Relaxed structures from a DFT study of the reaction O-Hf(NEtMe)3* + H2O → O-Hf(NEtMe)2(OH)* + HNEtMe (co-reactant's ligand exchange; following O-H* + Hf(NEtMe)4 → O-Hf(NEtMe)3* + HNEtMe; the grafted Hf is bonded to two O and one OH of the surface) on hydroxylated monoclinic HfO2(001), with 7.6 bridging OH per nm²

They can include metastable forms and reference structures, such as a clean host or a free molecule. Learned potentials proposed many of the starting structures, and made any amorphous part.

A slab (C6H32Hf33N2O73), relaxed in r2SCAN+rVV10 with the first 36 atoms held:
146
Lattice="10.179 0 0 0 10.3684 0 0 0 30" pbc="T T F"
H 3.292 1.962 6
H 8.381 1.962 6.001
H 3.289 7.146 6
H 8.379 7.145 6
O 3.831 1.323 6.473
O 8.92 1.324 6.473
O 3.829 6.508 6.472
O 8.919 6.507 6.472
H 0.565 0.193 6.641
H 5.654 0.192 6.641
H 0.564 5.377 6.64
H 5.653 5.374 6.643
O 4.339 3.886 6.775
O 9.429 3.885 6.775
O 4.34 9.07 6.774
O 9.429 9.07 6.774
O 1.188 0.791 7.1
O 6.277 0.791 7.099
O 1.187 5.975 7.099
O 6.276 5.973 7.1
Hf 2.993 4.966 7.691
Hf 8.083 4.966 7.691
Hf 2.994 10.15 7.691
Hf 8.083 10.15 7.691
Hf 5.069 2.406 7.925
Hf 10.158 2.406 7.924
Hf 5.069 7.59 7.924
Hf 10.158 7.59 7.924
O 1.733 3.438 8.218
O 6.823 3.437 8.218
O 1.733 8.621 8.218
O 6.823 8.621 8.218
O 3.591 1.225 9.029
O 8.681 1.225 9.029
O 3.592 6.409 9.028
O 8.681 6.409 9.028
O 4.032 3.886 9.315
O 9.125 3.888 9.321
O 4.032 9.068 9.311
O 9.125 9.071 9.308
O 0.816 1.644 9.83
O 5.906 1.643 9.827
O 0.816 6.825 9.84
O 5.906 6.825 9.826
Hf 2.456 2.779 10.207
Hf 7.552 2.77 10.203
Hf 2.464 7.956 10.205
Hf 7.552 7.953 10.196
Hf 9.789 0.22 10.648
Hf 4.696 0.22 10.651
Hf 4.701 5.402 10.651
Hf 9.8 5.399 10.669
O 6.395 4.264 10.94
O 1.296 9.442 10.945
O 6.382 9.438 10.937
O 1.299 4.257 10.969
O 3.125 1.336 11.599
O 8.226 1.331 11.587
O 3.133 6.511 11.604
O 8.224 6.515 11.604
O 8.714 3.844 11.903
O 3.625 3.853 11.889
O 3.617 9.028 11.88
O 8.709 9.029 11.865
O 0.369 0.907 12.523
O 5.451 0.912 12.508
O 5.47 6.095 12.51
O 0.362 6.083 12.556
Hf 7.141 4.944 12.818
Hf 2.053 10.124 12.82
Hf 7.139 10.139 12.804
Hf 2.076 4.955 12.865
Hf 4.268 2.398 13.262
Hf 9.395 2.393 13.279
Hf 4.28 7.56 13.27
Hf 9.364 7.592 13.257
O 0.875 3.51 13.644
O 5.968 3.481 13.585
O 0.851 8.69 13.619
O 5.935 8.711 13.631
O 7.82 1.264 14.145
O 2.705 1.271 14.171
O 2.715 6.478 14.193
O 7.791 6.455 14.186
O 8.246 9.121 14.42
O 8.267 3.93 14.498
O 3.2 3.951 14.489
O 3.173 9.112 14.455
O 5.019 1.68 15.192
O 5.022 6.92 15.192
O 10.118 1.739 15.258
O 10.03 6.969 15.269
Hf 6.693 2.78 15.509
Hf 1.662 7.916 15.536
Hf 6.743 7.953 15.503
Hf 1.706 2.768 15.555
Hf 3.75 0.191 15.771
Hf 8.828 0.234 15.764
Hf 8.858 5.401 15.77
Hf 3.798 5.422 15.956
O 5.574 4.265 16.299
O 0.448 4.396 16.314
O 5.591 9.578 16.325
O 0.459 9.587 16.353
H 1.1 10.285 16.622
O 2.384 1.234 16.716
O 7.547 1.373 16.709
H 1.09 5.075 16.667
O 2.187 6.389 16.681
O 7.441 6.424 16.762
H 6.202 10.159 16.815
O 2.873 3.806 17.04
O 2.963 8.951 16.966
O 7.999 9.023 16.959
O 7.981 3.932 17.171
H 8.612 8.436 17.411
H 3.42 3.231 17.583
H 8.49 3.215 17.567
H 5.408 1.935 17.822
O 4.669 6.161 17.846
H 2.575 9.145 17.823
Hf 6.378 5.061 18.153
H 4.153 6.881 18.215
H 9.636 7.017 18.499
C 5.265 2.098 18.899
H 7.295 7.834 19.046
H 4.205 1.867 19.109
N 5.534 3.489 19.201
H 5.883 0.072 19.378
H 7.192 1.257 19.383
C 9.368 7.455 19.469
H 9.625 8.518 19.453
C 6.145 1.1 19.646
N 7.442 5.868 19.731
C 7.88 7.254 19.766
H 10.002 6.974 20.215
H 3.799 3.759 20.385
C 4.89 3.89 20.446
H 6.031 1.204 20.727
H 5.083 4.945 20.661
H 7.561 4.095 20.845
H 7.659 7.688 20.755
C 7.931 5.121 20.877
H 9.028 5.069 20.908
H 5.247 3.319 21.314
H 7.601 5.574 21.825

A slab (C6H32Hf33N2O73), relaxed in r2SCAN+rVV10 with the first 36 atoms held:
146
Lattice="10.179 0 0 0 10.3684 0 0 0 30" pbc="T T F"
H 3.292 1.962 6
H 8.381 1.962 6.001
H 3.289 7.146 6
H 8.379 7.145 6
O 3.831 1.323 6.473
O 8.92 1.324 6.473
O 3.829 6.508 6.472
O 8.919 6.507 6.472
H 0.565 0.193 6.641
H 5.654 0.192 6.641
H 0.564 5.377 6.64
H 5.653 5.374 6.643
O 4.339 3.886 6.775
O 9.429 3.885 6.775
O 4.34 9.07 6.774
O 9.429 9.07 6.774
O 1.188 0.791 7.1
O 6.277 0.791 7.099
O 1.187 5.975 7.099
O 6.276 5.973 7.1
Hf 2.993 4.966 7.691
Hf 8.083 4.966 7.691
Hf 2.994 10.15 7.691
Hf 8.083 10.15 7.691
Hf 5.069 2.406 7.925
Hf 10.158 2.406 7.924
Hf 5.069 7.59 7.924
Hf 10.158 7.59 7.924
O 1.733 3.438 8.218
O 6.823 3.437 8.218
O 1.733 8.621 8.218
O 6.823 8.621 8.218
O 3.591 1.225 9.029
O 8.681 1.225 9.029
O 3.592 6.409 9.028
O 8.681 6.409 9.028
O 4.032 3.886 9.317
O 9.124 3.888 9.321
O 4.034 9.068 9.308
O 9.124 9.071 9.308
O 0.816 1.646 9.832
O 5.907 1.641 9.826
O 0.815 6.826 9.84
O 5.906 6.824 9.828
Hf 2.457 2.779 10.207
Hf 7.551 2.771 10.203
Hf 2.464 7.956 10.203
Hf 7.553 7.952 10.196
Hf 4.697 0.219 10.649
Hf 9.789 0.22 10.648
Hf 4.7 5.403 10.653
Hf 9.8 5.399 10.668
O 6.393 4.263 10.944
O 1.295 9.442 10.943
O 6.381 9.435 10.94
O 1.302 4.259 10.967
O 3.125 1.332 11.598
O 8.223 1.329 11.588
O 3.132 6.511 11.603
O 8.223 6.513 11.604
O 3.624 3.849 11.892
O 8.713 3.843 11.901
O 3.618 9.025 11.871
O 8.708 9.027 11.864
O 0.364 0.906 12.525
O 5.453 0.913 12.505
O 5.466 6.096 12.517
O 0.363 6.083 12.556
Hf 7.139 4.943 12.82
Hf 2.052 10.126 12.817
Hf 7.14 10.141 12.804
Hf 2.078 4.957 12.863
Hf 4.268 2.391 13.265
Hf 9.397 2.397 13.278
Hf 4.277 7.567 13.27
Hf 9.365 7.591 13.258
O 0.88 3.511 13.639
O 5.965 3.48 13.592
O 0.846 8.689 13.617
O 5.931 8.716 13.641
O 7.824 1.266 14.147
O 2.7 1.278 14.17
O 2.72 6.477 14.191
O 7.788 6.46 14.186
O 3.159 9.126 14.426
O 8.249 9.127 14.42
O 8.267 3.934 14.492
O 3.207 3.951 14.496
O 5.029 1.657 15.19
O 5.019 6.926 15.215
O 10.112 1.755 15.262
O 10.032 6.965 15.274
Hf 6.703 2.76 15.505
Hf 1.666 7.919 15.536
Hf 6.746 7.96 15.506
Hf 1.703 2.772 15.555
Hf 3.736 0.184 15.781
Hf 8.842 0.232 15.765
Hf 8.852 5.405 15.769
Hf 3.813 5.411 15.946
O 5.58 4.245 16.312
O 0.448 4.408 16.312
O 0.479 9.581 16.337
O 5.568 9.559 16.36
O 2.398 1.26 16.714
O 7.545 1.354 16.711
H 1.092 5.085 16.66
O 2.221 6.396 16.685
O 7.421 6.421 16.755
H 6.186 10.149 16.831
H 1.105 10.207 16.758
O 2.952 8.954 16.974
O 8.003 9.021 16.953
O 2.866 3.826 17.059
O 7.991 3.915 17.154
H 3.558 8.321 17.376
H 8.603 8.436 17.423
H 3.388 3.189 17.554
H 8.507 3.208 17.557
H 5.18 2.104 17.739
O 4.671 6.185 17.89
Hf 6.401 5.036 18.153
H 3.949 6.178 18.527
H 9.648 7.146 18.496
C 5.141 2.179 18.83
H 4.102 1.978 19.14
H 7.243 7.806 19.103
H 5.76 1.36 19.219
N 5.583 3.49 19.263
H 9.512 8.647 19.441
C 9.35 7.567 19.465
N 7.553 5.828 19.676
C 7.889 7.238 19.781
H 10.036 7.151 20.204
C 5.162 3.744 20.643
H 7.956 3.981 20.575
H 9.333 5.078 20.573
H 4.06 3.8 20.679
C 8.241 5.029 20.673
H 7.662 7.603 20.797
H 5.535 4.729 20.94
H 5.142 1.736 21.495
H 6.7 2.557 21.625
C 5.619 2.703 21.663
H 7.993 5.352 21.697
H 5.355 3.029 22.671

A slab (C6H32Hf33N2O73), relaxed in r2SCAN+rVV10 with the first 36 atoms held:
146
Lattice="10.179 0 0 0 10.3684 0 0 0 30" pbc="T T F"
H 3.292 1.962 6
H 8.381 1.962 6.001
H 3.289 7.146 6
H 8.379 7.145 6
O 3.831 1.323 6.473
O 8.92 1.324 6.473
O 3.829 6.508 6.472
O 8.919 6.507 6.472
H 0.565 0.193 6.641
H 5.654 0.192 6.641
H 0.564 5.377 6.64
H 5.653 5.374 6.643
O 4.339 3.886 6.775
O 9.429 3.885 6.775
O 4.34 9.07 6.774
O 9.429 9.07 6.774
O 1.188 0.791 7.1
O 6.277 0.791 7.099
O 1.187 5.975 7.099
O 6.276 5.973 7.1
Hf 2.993 4.966 7.691
Hf 8.083 4.966 7.691
Hf 2.994 10.15 7.691
Hf 8.083 10.15 7.691
Hf 5.069 2.406 7.925
Hf 10.158 2.406 7.924
Hf 5.069 7.59 7.924
Hf 10.158 7.59 7.924
O 1.733 3.438 8.218
O 6.823 3.437 8.218
O 1.733 8.621 8.218
O 6.823 8.621 8.218
O 3.591 1.225 9.029
O 8.681 1.225 9.029
O 3.592 6.409 9.028
O 8.681 6.409 9.028
O 4.034 3.886 9.32
O 9.124 3.889 9.319
O 4.034 9.07 9.306
O 9.125 9.071 9.302
O 5.904 1.644 9.827
O 0.813 1.651 9.836
O 0.812 6.831 9.846
O 5.907 6.822 9.832
Hf 2.455 2.783 10.21
Hf 7.548 2.773 10.204
Hf 2.467 7.953 10.199
Hf 7.556 7.95 10.193
Hf 4.69 0.222 10.647
Hf 9.786 0.219 10.645
Hf 4.712 5.396 10.662
Hf 9.803 5.394 10.668
O 1.295 9.444 10.934
O 6.38 9.442 10.927
O 1.31 4.27 10.96
O 6.397 4.257 10.962
O 3.121 1.333 11.596
O 8.216 1.325 11.582
O 3.135 6.503 11.604
O 8.221 6.507 11.607
O 8.705 9.013 11.847
O 8.719 3.838 11.893
O 3.625 3.852 11.899
O 3.611 9.014 11.864
O 0.347 0.889 12.532
O 5.449 0.919 12.508
O 5.465 6.084 12.535
O 0.351 6.061 12.57
Hf 7.167 4.958 12.848
Hf 2.041 10.118 12.807
Hf 7.136 10.139 12.779
Hf 2.08 4.957 12.875
Hf 4.269 2.405 13.266
Hf 9.399 2.414 13.276
Hf 4.249 7.543 13.263
Hf 9.357 7.582 13.254
O 0.927 3.454 13.602
O 5.965 3.5 13.619
O 0.844 8.678 13.614
O 5.915 8.693 13.604
O 7.821 1.278 14.127
O 2.7 1.269 14.157
O 2.672 6.493 14.176
O 7.799 6.488 14.2
O 3.166 9.111 14.414
O 8.237 9.138 14.372
O 3.229 3.974 14.532
O 8.298 3.983 14.48
O 5.002 1.679 15.183
O 10.093 1.754 15.278
O 4.962 6.907 15.252
O 10.026 6.99 15.315
Hf 6.706 7.959 15.448
Hf 1.711 2.747 15.527
Hf 6.729 2.7 15.461
Hf 1.689 7.877 15.511
Hf 3.75 0.178 15.74
Hf 8.841 0.188 15.733
Hf 8.904 5.43 15.897
Hf 3.847 5.371 16.081
O 0.512 4.395 16.207
O 0.468 9.575 16.32
O 5.597 9.605 16.285
O 5.584 4.122 16.484
H 1.135 5.063 16.611
H 1.112 10.247 16.635
H 6.24 10.272 16.639
O 2.414 1.232 16.713
O 7.442 1.186 16.668
O 2.238 6.355 16.711
O 7.229 6.384 16.668
O 7.991 3.646 16.938
O 2.949 8.937 16.874
O 8.037 8.928 16.898
O 2.847 3.747 17.078
H 8.736 8.334 17.188
H 8.516 3.001 17.421
H 3.344 3.035 17.49
H 5.085 7.97 17.842
H 2.754 8.924 17.812
Hf 6.657 4.958 18.039
H 0.215 7.919 18.231
N 8.884 5.549 18.344
N 4.74 5.938 18.353
H 9.786 3.637 18.604
C 4.753 7.366 18.682
H 7.967 7.396 18.754
H 3.739 7.696 18.946
C 9.793 4.637 19.039
H 0.657 4.967 18.986
H 2.849 5.447 19.14
C 8.781 6.774 19.147
H 4.036 4.154 19.219
C 10.05 7.625 19.226
C 3.903 5.229 19.357
H 5.39 7.596 19.546
O 6.695 3.86 19.646
H 0.686 7.077 19.702
H 9.865 8.535 19.801
H 9.523 4.54 20.102
H 8.496 6.502 20.179
H 7.141 3.412 20.36
C 4.202 5.562 20.815
H 5.259 5.42 21.046
H 3.919 6.583 21.074
H 3.627 4.89 21.457
